Relaxed structures: P63mc CdS(11-20) on R-3 SbI3(0001)

2 cells of CdS(11-20) on 2 of SbI3(0001), with [1-100] along [1-210]; the film is strained by +3.4% and −4.8% in the plane and +0.6% along its normal. The learned potential PET-MAD placed the film on the substrate, for up to three pairs of terminations. DFT then relaxed up to 6 Å on each side of the interface, with the rest of the substrate held and the rest of the film rigid, and the same atoms of each slab alone.

The interface (36 Cd, 36 I, 36 S and 12 Sb atoms), relaxed in r2SCAN+rVV10:
120
Lattice="7.4315 0 0 0 12.8717 0 0 0 50.4" pbc="T T F"
I 1.218 2.159 6.568
I 4.981 4.308 6.567
I 1.244 6.409 6.568
I 4.934 8.595 6.568
I 1.265 10.744 6.567
I 4.96 12.845 6.568
Sb 0.005 0.001 8.349
Sb 0.004 4.295 8.31
Sb 3.721 6.437 8.349
Sb 3.72 10.731 8.31
I 6.226 2.13 10.094
I 2.479 4.321 10.092
I 6.17 6.42 10.097
I 2.51 8.566 10.094
I 6.195 10.757 10.092
I 2.454 12.856 10.097
I 4.919 0.023 13.433
I 1.276 2.164 13.433
I 4.952 4.249 13.433
I 1.203 6.458 13.433
I 4.992 8.6 13.433
I 1.237 10.685 13.433
Sb 3.716 2.145 15.176
Sb 0 4.291 15.236
Sb 0 8.581 15.176
Sb 3.716 10.726 15.236
I 6.195 2.187 16.979
I 2.44 4.271 16.979
I 6.228 6.413 16.979
I 2.479 8.623 16.979
I 6.156 10.707 16.979
I 2.512 12.849 16.979
I 1.29 2.093 20.311
I 4.955 4.379 20.293
I 1.214 6.445 20.33
I 4.877 8.576 20.308
I 1.206 10.689 20.33
I 5.046 12.867 20.292
Sb 3.729 6.444 22.037
Sb 3.744 2.144 22.077
Sb 7.401 8.572 22.099
Sb 7.427 12.86 22.083
I 2.56 0.047 23.789
I 6.243 2.113 23.846
I 2.506 4.232 23.785
I 6.112 6.472 23.901
I 2.336 8.576 23.859
I 6.211 10.736 23.875
S 3.959 2.257 26.907
S 1.232 5.525 26.897
S 4.077 8.723 26.926
S 1.259 11.874 26.928
Cd 3.433 4.597 27.449
Cd 1.838 7.848 27.436
Cd 1.757 1.347 27.478
Cd 3.489 11.039 27.505
Cd 5.119 1.652 29.033
Cd 0.116 4.875 29.033
S 0.145 2.32 29.128
S 5.077 5.509 29.118
Cd 5.172 8.057 29.063
S 0.197 8.719 29.133
Cd 0.122 11.261 29.064
S 5.111 11.973 29.156
Cd 1.413 1.638 31.216
S 3.86 2.301 31.172
Cd 3.836 4.843 31.227
S 1.391 5.514 31.167
Cd 1.439 8.056 31.236
S 3.878 8.742 31.169
Cd 3.834 11.286 31.234
S 1.397 11.962 31.175
Cd 5.111 1.643 33.273
S 0.133 2.325 33.273
Cd 0.142 4.863 33.273
S 5.133 5.539 33.273
Cd 5.111 8.079 33.273
S 0.133 8.761 33.273
Cd 0.142 11.299 33.273
S 5.133 11.975 33.273
Cd 1.396 1.643 35.361
S 3.849 2.325 35.36
Cd 3.858 4.863 35.36
S 1.417 5.539 35.36
Cd 1.396 8.079 35.361
S 3.849 8.761 35.36
Cd 3.858 11.299 35.36
S 1.417 11.975 35.36
Cd 5.111 1.643 37.448
S 0.133 2.325 37.447
Cd 0.142 4.863 37.447
S 5.133 5.539 37.447
Cd 5.111 8.079 37.448
S 0.133 8.761 37.447
Cd 0.142 11.299 37.447
S 5.133 11.975 37.447
Cd 1.428 1.617 39.48
Cd 3.839 4.835 39.482
Cd 1.428 8.053 39.48
Cd 3.839 11.271 39.482
S 3.869 2.295 39.56
S 1.399 5.513 39.555
S 3.869 8.73 39.56
S 1.399 11.949 39.555
S 0.158 2.299 41.57
S 5.11 5.515 41.571
S 0.158 8.735 41.57
S 5.11 11.95 41.571
Cd 5.133 1.63 41.701
Cd 0.138 4.849 41.696
Cd 5.133 8.065 41.701
Cd 0.138 11.284 41.696
Cd 1.808 1.361 43.194
Cd 3.463 4.581 43.201
Cd 1.808 7.797 43.194
Cd 3.463 11.017 43.201
S 3.993 2.266 43.833
S 1.277 5.484 43.829
S 3.993 8.702 43.833
S 1.277 11.92 43.829

The strained slab of P63mc CdS(11-20) alone (36 Cd and 36 S atoms), relaxed in r2SCAN+rVV10:
72
Lattice="7.4315 0 0 0 12.8717 0 0 0 30.24" pbc="T T F"
S 3.992 2.263 6.649
S 1.276 5.486 6.648
S 3.995 8.702 6.647
S 1.278 11.916 6.65
Cd 1.81 1.359 7.287
Cd 3.459 4.579 7.276
Cd 1.812 7.8 7.285
Cd 3.464 11.018 7.281
Cd 5.136 1.635 8.782
Cd 0.137 4.856 8.783
Cd 5.135 8.068 8.78
Cd 0.137 11.286 8.785
S 0.161 2.307 8.909
S 5.107 5.518 8.907
S 0.161 8.738 8.912
S 5.109 11.958 8.911
S 3.867 2.295 10.924
S 1.399 5.512 10.926
S 3.869 8.731 10.923
S 1.399 11.949 10.927
Cd 1.427 1.618 10.998
Cd 3.839 4.836 10.996
Cd 1.429 8.053 11
Cd 3.839 11.271 10.997
Cd 5.111 1.643 13.033
S 0.133 2.325 13.032
Cd 0.142 4.863 13.033
S 5.133 5.539 13.033
Cd 5.111 8.079 13.033
S 0.133 8.761 13.032
Cd 0.142 11.299 13.033
S 5.133 11.975 13.033
Cd 1.396 1.643 15.12
S 3.849 2.325 15.12
Cd 3.858 4.863 15.12
S 1.417 5.539 15.12
Cd 1.396 8.079 15.12
S 3.849 8.761 15.12
Cd 3.858 11.299 15.12
S 1.417 11.975 15.12
Cd 5.111 1.643 17.208
S 0.133 2.325 17.207
Cd 0.142 4.863 17.207
S 5.133 5.539 17.207
Cd 5.111 8.079 17.208
S 0.133 8.761 17.207
Cd 0.142 11.299 17.207
S 5.133 11.975 17.207
Cd 1.428 1.617 19.24
Cd 3.839 4.835 19.242
Cd 1.428 8.053 19.24
Cd 3.839 11.271 19.242
S 3.869 2.295 19.32
S 1.399 5.513 19.315
S 3.869 8.73 19.32
S 1.399 11.949 19.315
S 0.158 2.299 21.329
S 5.11 5.515 21.33
S 0.158 8.735 21.329
S 5.11 11.95 21.33
Cd 5.133 1.63 21.461
Cd 0.138 4.849 21.456
Cd 5.133 8.065 21.461
Cd 0.138 11.284 21.456
Cd 1.808 1.361 22.953
Cd 3.463 4.581 22.961
Cd 1.808 7.797 22.953
Cd 3.463 11.017 22.961
S 3.993 2.266 23.593
S 1.277 5.484 23.588
S 3.993 8.702 23.593
S 1.277 11.92 23.588
